Relaxed structures: Fm-3m Ba2MgWO6(100) on Fd-3m Ge(100)

1 cell of Ba2MgWO6(100) on 2 of Ge(100), with [01-1] along [001]; the film is strained by −0.9% and −0.9% in the plane and +1.0% along its normal. The learned potential PET-MAD placed the film on the substrate, for up to three pairs of terminations. DFT then relaxed up to 6 Å on each side of the interface, with the rest of the substrate held and the rest of the film rigid, and the same atoms of each slab alone.

The interface (10 Ba, 32 Ge, 4 H, 5 Mg, 30 O and 5 W atoms), relaxed in r2SCAN+rVV10:
86
Lattice="4.0008 4.0008 0 -4.0008 4.0008 0 0 0 57.6" pbc="T T F"
H -1.188 2.007 6.868
H 1.194 2.016 6.863
H -1.188 6.008 6.868
H 1.194 6.016 6.863
Ge 0.005 2.009 7.807
Ge 0.005 6.01 7.807
Ge 0.003 0.008 9.185
Ge 0.003 4.009 9.185
Ge -1.997 4.005 10.594
Ge 2.004 4.005 10.594
Ge -2 2.005 12.015
Ge 2.001 2.005 12.015
Ge 0 2 13.431
Ge 0 6.001 13.431
Ge 0 0 14.846
Ge 0 4.001 14.846
Ge -2 4.001 16.26
Ge 2 4.001 16.26
Ge -2 2 17.675
Ge 2 2 17.675
Ge 0 2 19.089
Ge 0 6.001 19.089
Ge 0 0 20.504
Ge 0 4.001 20.504
Ge -2 4.001 21.918
Ge 2 4.001 21.918
Ge -2 2 23.333
Ge 2 2 23.333
Ge -0.003 2.006 24.69
Ge 0.001 6.009 24.803
Ge -0.018 0.09 26.159
Ge 0.002 3.925 26.162
Ge 1.998 3.851 27.622
Ge -2.005 4.013 27.573
Ge 1.196 5.955 28.783
Ge -1.406 5.899 29.122
O -2.119 2.297 30.468
Ba -0.063 0.502 30.559
O -0.163 2.367 32.431
O -2.116 4.303 32.444
W -2.099 2.386 32.456
Mg 1.937 2.391 32.547
O 1.964 4.461 32.473
O -0.001 6.433 32.464
O -2.082 2.38 34.368
Ba -0.083 4.376 34.424
Ba -0.085 0.386 34.504
O 1.917 2.375 34.598
Mg -2.083 2.379 36.53
O -0.003 2.423 36.531
W 1.917 2.379 36.53
O 1.963 4.301 36.53
O -2.128 4.458 36.53
O -0.162 6.334 36.531
O 1.918 2.379 38.468
Ba -0.084 0.378 38.569
Ba -0.084 4.379 38.569
O -2.083 2.379 38.671
O -0.162 2.333 40.609
W -2.084 2.379 40.608
Mg 1.917 2.379 40.608
O -2.038 4.301 40.608
O 1.872 4.458 40.608
O -0.003 6.424 40.609
O -2.083 2.379 42.545
Ba -0.084 0.378 42.647
Ba -0.084 4.379 42.647
O 1.918 2.379 42.749
Mg -2.083 2.379 44.686
O -0.003 2.423 44.687
W 1.917 2.379 44.686
O 1.963 4.301 44.685
O -2.128 4.458 44.686
O -0.162 6.334 44.687
O 1.916 2.379 46.606
Ba -0.082 0.378 46.721
Ba -0.084 4.378 46.802
O -2.084 2.38 46.89
Mg 1.918 2.38 48.578
O -0.131 2.325 48.815
O -2.131 4.333 48.816
O 1.961 4.426 48.82
O -0.037 6.433 48.817
W -2.083 2.378 48.884
Ba -0.078 0.38 50.593
O -2.08 2.384 50.714

The strained slab of Fm-3m Ba2MgWO6(100) alone (10 Ba, 5 Mg, 30 O and 5 W atoms), relaxed in r2SCAN+rVV10:
50
Lattice="4.0008 4.0008 0 -4.0008 4.0008 0 0 0 33.6" pbc="T T F"
O -2.09 2.391 6.683
Ba -0.092 0.391 6.818
W -2.093 2.39 8.518
O -0.139 2.336 8.581
O -2.14 4.343 8.579
O 1.956 4.438 8.579
O -0.045 6.444 8.579
Mg 1.908 2.39 8.831
O -2.093 2.39 10.509
Ba -0.093 4.391 10.599
Ba -0.092 0.39 10.689
O 1.908 2.39 10.795
Mg -2.093 2.39 12.722
O -0.013 2.435 12.723
W 1.907 2.39 12.721
O 1.953 4.312 12.721
O -2.138 4.469 12.722
O -0.171 6.345 12.723
O 1.909 2.391 14.659
Ba -0.094 0.39 14.761
Ba -0.094 4.39 14.761
O -2.092 2.39 14.863
O -0.171 2.344 16.801
W -2.093 2.39 16.799
Mg 1.908 2.39 16.8
O -2.048 4.312 16.799
O 1.863 4.469 16.799
O -0.013 6.435 16.8
O -2.092 2.391 18.737
Ba -0.094 0.389 18.839
Ba -0.094 4.39 18.839
O 1.909 2.39 18.94
Mg -2.093 2.39 20.878
O -0.013 2.435 20.878
W 1.907 2.39 20.877
O 1.953 4.312 20.877
O -2.138 4.469 20.877
O -0.171 6.345 20.878
O 1.907 2.39 22.798
Ba -0.092 0.389 22.913
Ba -0.094 4.39 22.994
O -2.094 2.391 23.081
Mg 1.908 2.391 24.77
O -0.141 2.336 25.006
O -2.14 4.345 25.007
O 1.951 4.438 25.012
O -0.047 6.445 25.008
W -2.093 2.389 25.075
Ba -0.088 0.391 26.785
O -2.09 2.395 26.906

The interface (10 Ba, 32 Ge, 4 H, 5 Mg, 30 O and 5 W atoms), relaxed in r2SCAN+rVV10:
86
Lattice="4.0008 4.0008 0 -4.0008 4.0008 0 0 0 56" pbc="T T F"
H -1.188 2.007 6.529
H 1.194 2.016 6.524
H -1.188 6.008 6.529
H 1.194 6.016 6.524
Ge 0.005 2.009 7.468
Ge 0.005 6.01 7.468
Ge 0.003 0.008 8.845
Ge 0.003 4.009 8.845
Ge -1.997 4.005 10.255
Ge 2.004 4.005 10.255
Ge -2 2.005 11.675
Ge 2.001 2.005 11.675
Ge 0 2 13.092
Ge 0 6.001 13.092
Ge 0 0 14.507
Ge 0 4.001 14.507
Ge -2 4.001 15.921
Ge 2 4.001 15.921
Ge -2 2 17.336
Ge 2 2 17.336
Ge 0 2 18.75
Ge 0 6.001 18.75
Ge 0 0 20.165
Ge 0 4.001 20.165
Ge -2 4.001 21.579
Ge 2 4.001 21.579
Ge -2 2 22.994
Ge 2 2 22.994
Ge 0.009 6 24.36
Ge -0.017 2 24.465
Ge -0.024 4.075 25.831
Ge -0.024 7.926 25.831
Ge -2.028 4 27.27
Ge 1.973 3.999 27.27
Ge -1.499 1.999 28.574
Ge 1.08 1.999 28.596
O 1.355 1.999 30.459
Ba -0.901 4.017 31.02
Ba 3.1 3.982 31.02
O 0.907 5.999 31.246
O -0.979 2.003 33.025
O -2.911 3.94 33.082
O 1.099 4.058 33.083
W 1.078 6 33.093
Mg 1.093 1.999 33.221
O -0.865 5.995 33.19
O 1.099 6 35.054
Ba -0.922 4.003 35.162
Ba 3.079 3.995 35.162
O 1.056 1.999 35.279
O -0.851 1.953 37.212
W 1.071 1.998 37.212
O 1.025 3.92 37.214
O -2.885 4.079 37.214
O -1.008 6.045 37.212
Mg 1.071 5.999 37.213
O 1.072 1.999 39.15
Ba -0.929 3.998 39.252
Ba 3.072 3.997 39.252
O 1.071 6 39.353
O -1.008 2.044 41.29
Mg 1.071 1.998 41.291
O -2.975 3.92 41.291
O 1.116 4.079 41.291
O -0.85 5.954 41.29
W 1.071 5.999 41.29
O 1.072 6 43.228
Ba -0.929 3.997 43.33
Ba 3.071 3.998 43.33
O 1.071 1.999 43.431
Mg 1.071 5.998 45.312
O -0.849 1.989 45.363
W 1.071 1.998 45.37
O 1.062 3.918 45.364
O -2.922 4.079 45.362
O -1.01 6.006 45.363
O 1.07 1.997 47.308
O 1.074 5.998 47.423
Ba -0.927 3.998 47.454
Ba 3.075 3.997 47.456
W 1.073 5.998 49.257
O -1.05 1.998 49.435
Mg 1.074 1.997 49.422
O -2.929 3.875 49.436
O 1.073 4.119 49.432
O -0.805 5.998 49.432

The strained slab of Fm-3m Ba2MgWO6(100) alone (10 Ba, 5 Mg, 30 O and 5 W atoms), relaxed in r2SCAN+rVV10:
50
Lattice="4.0008 4.0008 0 -4.0008 4.0008 0 0 0 32" pbc="T T F"
O 1.051 1.994 6.77
Ba -0.933 3.997 6.949
Ba 3.071 4.006 6.949
O 1.066 6 6.991
Mg 1.065 1.999 8.823
O -1.02 2.002 8.928
O -2.94 3.916 8.927
O 1.067 4.082 8.925
O -0.854 5.997 8.924
W 1.064 6 8.931
O 1.063 6 10.867
Ba -0.936 3.999 10.983
Ba 3.064 4 10.982
O 1.064 2 11.081
O -0.858 1.954 13.009
W 1.064 1.999 13.009
O 1.018 3.921 13.01
O -2.892 4.08 13.01
O -1.015 6.046 13.009
Mg 1.064 6 13.009
O 1.065 2 14.947
Ba -0.937 3.999 15.048
Ba 3.064 3.998 15.049
O 1.064 6.001 15.15
O -1.015 2.045 17.087
Mg 1.064 1.999 17.087
O -2.983 3.921 17.088
O 1.108 4.08 17.088
O -0.858 5.955 17.087
W 1.064 6 17.087
O 1.065 6.001 19.024
Ba -0.936 3.998 19.127
Ba 3.064 3.999 19.126
O 1.064 2 19.228
Mg 1.064 6 21.109
O -0.856 1.99 21.16
W 1.064 1.999 21.167
O 1.055 3.919 21.161
O -2.929 4.08 21.159
O -1.017 6.007 21.16
O 1.063 1.998 23.104
O 1.066 5.999 23.22
Ba -0.935 3.999 23.251
Ba 3.067 3.998 23.253
W 1.066 5.999 25.053
O -1.058 1.999 25.232
Mg 1.067 1.998 25.218
O -2.937 3.876 25.233
O 1.066 4.12 25.229
O -0.812 5.999 25.229

The interface (10 Ba, 32 Ge, 4 H, 5 Mg, 30 O and 5 W atoms), relaxed in r2SCAN+rVV10:
86
Lattice="4.0008 4.0008 0 -4.0008 4.0008 0 0 0 56" pbc="T T F"
H -1.188 2.007 6.749
H 1.194 2.016 6.744
H -1.188 6.008 6.749
H 1.194 6.016 6.744
Ge 0.005 2.009 7.688
Ge 0.005 6.01 7.688
Ge 0.003 0.008 9.065
Ge 0.003 4.009 9.065
Ge -1.997 4.005 10.475
Ge 2.004 4.005 10.475
Ge -2 2.005 11.895
Ge 2.001 2.005 11.895
Ge 0 2 13.312
Ge 0 6.001 13.312
Ge 0 0 14.727
Ge 0 4.001 14.727
Ge -2 4.001 16.141
Ge 2 4.001 16.141
Ge -2 2 17.556
Ge 2 2 17.556
Ge 0 2 18.97
Ge 0 6.001 18.97
Ge 0 0 20.385
Ge 0 4.001 20.385
Ge -2 4.001 21.799
Ge 2 4.001 21.799
Ge -2 2 23.214
Ge 2 2 23.214
Ge 0 2 24.626
Ge 0 6.001 24.627
Ge -0.001 4.002 26.043
Ge 4 4 26.043
Ge -2.001 4.001 27.466
Ge 1.999 4.001 27.466
Ge -1.644 6.001 28.755
Ge 1.64 6.001 28.755
O -1.913 2.001 30.605
O 1.908 2 30.604
O -0.002 4.133 30.617
W -0.003 6.001 30.609
O -0.003 7.87 30.617
Mg -0.003 2 30.807
O -0.003 6.001 32.602
Ba -2.003 4.001 32.678
Ba 1.997 4.001 32.678
O -0.003 2 32.809
O 0.001 0.083 34.741
O -1.922 1.996 34.741
O 1.915 2.004 34.741
O -0.007 3.918 34.741
Mg -0.003 6.001 34.715
W -0.003 2 34.757
O -0.003 2.001 36.68
Ba -2.004 4 36.782
Ba 1.997 3.999 36.782
O -0.003 6.002 36.883
Mg -0.003 2 38.82
O 0.041 4.08 38.821
O -1.925 5.956 38.82
W -0.003 6.001 38.82
O 1.918 6.047 38.82
O -0.049 7.923 38.821
O -0.003 6.002 40.758
Ba -2.004 3.999 40.86
Ba 1.997 4 40.859
O -0.003 2.001 40.961
O 0.041 0.08 42.899
O -1.925 1.955 42.898
W -0.003 2 42.898
O 1.918 2.046 42.898
O -0.049 3.922 42.899
Mg -0.003 6.001 42.898
O -0.004 2.001 44.822
Ba -2.003 4.001 44.927
Ba 1.998 4.001 44.928
O -0.003 6.001 45.039
O 0.004 4.083 46.982
O -1.919 5.991 46.983
W -0.003 6.002 46.974
O 1.913 6.008 46.983
O -0.012 7.917 46.985
Mg -0.003 2 47.089
O -0.004 5.999 48.913
Ba -2.001 4 48.958
Ba 1.998 4.001 48.958
O -0.007 2.001 49.145

The strained slab of Fm-3m Ba2MgWO6(100) alone (10 Ba, 5 Mg, 30 O and 5 W atoms), relaxed in r2SCAN+rVV10:
50
Lattice="4.0008 4.0008 0 -4.0008 4.0008 0 0 0 32" pbc="T T F"
Mg -0.011 2.002 6.776
O -0.011 4.125 6.766
O -1.888 6.003 6.766
O 1.867 6.002 6.765
O -0.011 7.88 6.764
W -0.01 6.003 6.946
Ba -2.011 4.003 8.746
Ba 1.99 4.002 8.746
O -0.01 6.003 8.775
O -0.011 2.001 8.892
O -0.008 0.081 10.836
O -1.932 1.998 10.836
W -0.011 2.002 10.832
O 1.91 2.005 10.835
O -0.014 3.923 10.835
Mg -0.011 6.003 10.893
O -0.01 2.003 12.77
Ba -2.012 4.002 12.872
Ba 1.989 4.001 12.872
O -0.011 6.004 12.973
Mg -0.011 2.002 14.911
O 0.034 4.082 14.912
O -1.933 5.958 14.91
W -0.011 6.003 14.91
O 1.911 6.048 14.91
O -0.057 7.925 14.912
O -0.01 6.004 16.848
Ba -2.011 4.001 16.95
Ba 1.989 4.002 16.95
O -0.011 2.003 17.051
O 0.034 0.082 18.989
O -1.933 1.957 18.988
W -0.011 2.002 18.988
O 1.911 2.048 18.988
O -0.057 3.924 18.989
Mg -0.011 6.003 18.988
O -0.012 2.002 20.912
Ba -2.011 4.003 21.017
Ba 1.99 4.003 21.018
O -0.011 6.003 21.129
O -0.004 4.085 23.072
O -1.927 5.993 23.074
W -0.011 6.003 23.064
O 1.905 6.01 23.074
O -0.019 7.919 23.075
Mg -0.011 2.002 23.179
Ba -2.009 4.002 25.049
Ba 1.99 4.003 25.048
O -0.012 6.001 25.003
O -0.015 2.003 25.235
